Relaxed structures from a DFT study of these cases:
- tetrakis(dimethylamido)hafnium adsorbed on hydroxylated monoclinic HfO2(-111), with 2.3 terminal OH and 2.3 bridging OH per nm²
- the reaction O-H* + Hf(NMe2)4 → O-Hf(NMe2)3* + HNMe2 (Hf(NMe2)4 = tetrakis(dimethylamido)hafnium) on hydroxylated monoclinic HfO2(-111), with 2.3 terminal OH and 2.3 bridging OH per nm²
- the reaction Hf(NMe2)4 → Hf(NMe2)3* + NMe2* (with further changes of bonds; Hf(NMe2)4 = tetrakis(dimethylamido)hafnium) on hydroxylated monoclinic HfO2(-111), with 2.3 terminal OH and 2.3 bridging OH per nm²
- the reaction Hf(NMe2)4 → HfC6H18N3* + C2H6N(H)* (in which the surface's O-H bond parts, with what it took from the surface in brackets; Hf(NMe2)4 = tetrakis(dimethylamido)hafnium) on hydroxylated monoclinic HfO2(-111), with 2.3 terminal OH and 2.3 bridging OH per nm²

They can include metastable forms and reference structures, such as a clean host or a free molecule. Learned potentials proposed many of the starting structures, and made any amorphous part.

A slab (C8H36Hf37N4O78), relaxed in r2SCAN+rVV10 with the first 45 atoms held:
163
Lattice="11.8704 0 0 -4.9449 11.0328 0 0 0 32.5" pbc="T T F"
H 5.751 0.775 6.004
H 0.148 4.439 6
H 6.411 8.122 6.001
O 6.536 0.742 6.556
O 0.933 4.409 6.553
O 7.196 8.091 6.554
H 7.313 2.317 6.789
H 1.708 5.995 6.787
H -3.897 9.674 6.787
O 7.827 3.063 7.194
O 2.221 6.74 7.193
O -3.384 10.418 7.194
O 10.59 0.437 7.717
O 4.985 4.115 7.717
O -0.62 7.793 7.717
O 4.18 0.523 7.891
O -1.425 4.201 7.891
O 4.84 7.878 7.891
O 1.743 1.992 8.309
Hf 9.5 2.307 8.263
O 8.008 5.67 8.308
Hf 3.895 5.984 8.263
O 2.403 9.348 8.307
Hf -1.71 9.662 8.263
Hf 6.26 0.164 8.485
O 8.253 0.694 8.528
Hf 3.756 2.563 8.468
Hf 0.655 3.841 8.484
O 2.648 4.372 8.528
Hf -1.849 6.241 8.467
Hf 6.92 7.519 8.484
O -2.957 8.05 8.527
Hf 4.416 9.918 8.467
Hf 0.508 0.409 8.787
Hf 6.774 4.087 8.787
Hf 1.168 7.764 8.787
O 5.817 2.116 9.188
O 0.213 5.793 9.187
O 6.478 9.47 9.187
O -0.556 2.245 9.378
O 5.71 5.923 9.378
O 0.104 9.6 9.378
O 8.502 3.201 9.728
O 2.897 6.879 9.728
O -2.708 10.556 9.728
O 3.693 2.753 10.427
O -1.907 6.452 10.44
O 4.362 10.111 10.431
O 6.606 0.142 10.784
O 1.005 3.826 10.789
O 7.285 7.509 10.812
O 0.206 0.288 10.939
O 6.473 3.985 10.94
O 0.865 7.661 10.947
Hf 5.496 1.972 11.281
Hf -0.128 5.67 11.316
Hf 6.16 9.326 11.29
Hf -0.27 2.273 11.529
O 4.221 0.411 11.62
O -1.382 4.083 11.609
Hf 5.997 5.966 11.576
O 4.886 7.772 11.611
Hf 0.383 9.636 11.595
O 9.623 1.676 11.656
Hf 8.51 3.492 11.743
O 4.017 5.363 11.669
Hf 2.911 7.179 11.746
O -1.589 9.031 11.691
Hf -2.688 10.839 11.753
Hf 8.358 0.122 11.963
Hf 2.755 3.802 11.953
Hf -2.817 7.45 12.027
O 1.773 1.775 12.342
O 2.426 9.157 12.349
O 8.044 5.472 12.359
O 7.222 1.949 12.491
O 1.635 5.642 12.504
O -3.972 9.305 12.546
O 4.558 3.009 12.812
O 5.217 10.361 12.832
O -1.058 6.642 12.882
O -0.284 2.518 13.559
O 5.977 6.212 13.608
O 0.349 9.892 13.63
O 8.797 3.473 13.886
O 3.221 7.208 13.93
O 2.403 3.664 14.025
O -2.394 10.875 13.982
O 8.036 0.012 14.052
O -3.152 7.339 14.144
Hf 1.47 1.689 14.473
Hf 7.721 5.343 14.477
Hf 2.097 9.045 14.469
Hf 1.998 5.597 14.748
O 5.603 1.407 14.796
Hf 7.593 1.927 14.791
Hf 4.506 3.244 14.753
O 0.01 5.039 14.79
O 6.24 8.755 14.793
Hf -3.66 9.287 14.772
Hf 5.139 10.585 14.783
O 0.235 0.098 15.003
Hf -1.27 3.437 15.02
O 6.517 3.769 15.016
Hf -1.095 6.813 14.954
O 0.93 7.429 15.003
Hf 4.97 7.174 15.143
Hf -0.622 10.92 15.2
O 9.669 1.564 15.428
O 4.057 5.208 15.35
O 3.259 1.768 15.508
O 9.501 5.233 15.522
O -1.519 8.922 15.481
O 3.897 9.078 15.525
O 0.423 2.691 16.092
O 6.773 6.379 16.082
O 1.173 10.08 16.085
H 0.943 3.453 16.457
H 7.276 7.125 16.469
H 1.702 10.825 16.472
O 7.37 1.346 16.749
O 1.792 4.975 16.721
O -3.789 8.773 16.782
H 2.645 4.771 17.113
H 8.215 1.315 17.205
H 1.63 0.38 17.267
N -0.969 6.931 17.318
H 0.548 8.43 17.366
H 3.38 7.084 17.455
N 4.399 7.139 17.486
N -1.264 10.826 17.521
Hf -2.05 8.793 17.584
H 4.722 5.064 17.654
H 1.104 6.805 17.738
H 2.693 1.66 17.829
H 4.143 9.196 17.837
C 2.49 0.589 17.908
H -0.666 4.927 17.939
H -2.364 5.449 17.875
C 0.27 7.5 17.88
H 5.806 8.611 18.026
H 5.16 1.197 18.146
C -1.352 5.766 18.123
C 4.874 5.965 18.245
C 4.754 8.38 18.21
C 4.77 0.209 18.42
H 5.943 6.067 18.414
H 0.659 10.544 18.381
H 2.202 0.361 18.944
H 0.164 7.684 18.962
H 4.357 5.889 19.207
H -1.309 6.004 19.194
H 7.543 7.762 19.185
H 4.6 8.259 19.287
H 4.408 0.266 19.454
N -2.431 8.566 19.607
C 8.189 7.973 20.04
H -0.625 9.253 20.445
H 8.352 7.026 20.578
H 7.633 8.639 20.72
C -1.582 8.824 20.748
H -1.369 7.903 21.315
H -2.051 9.528 21.453
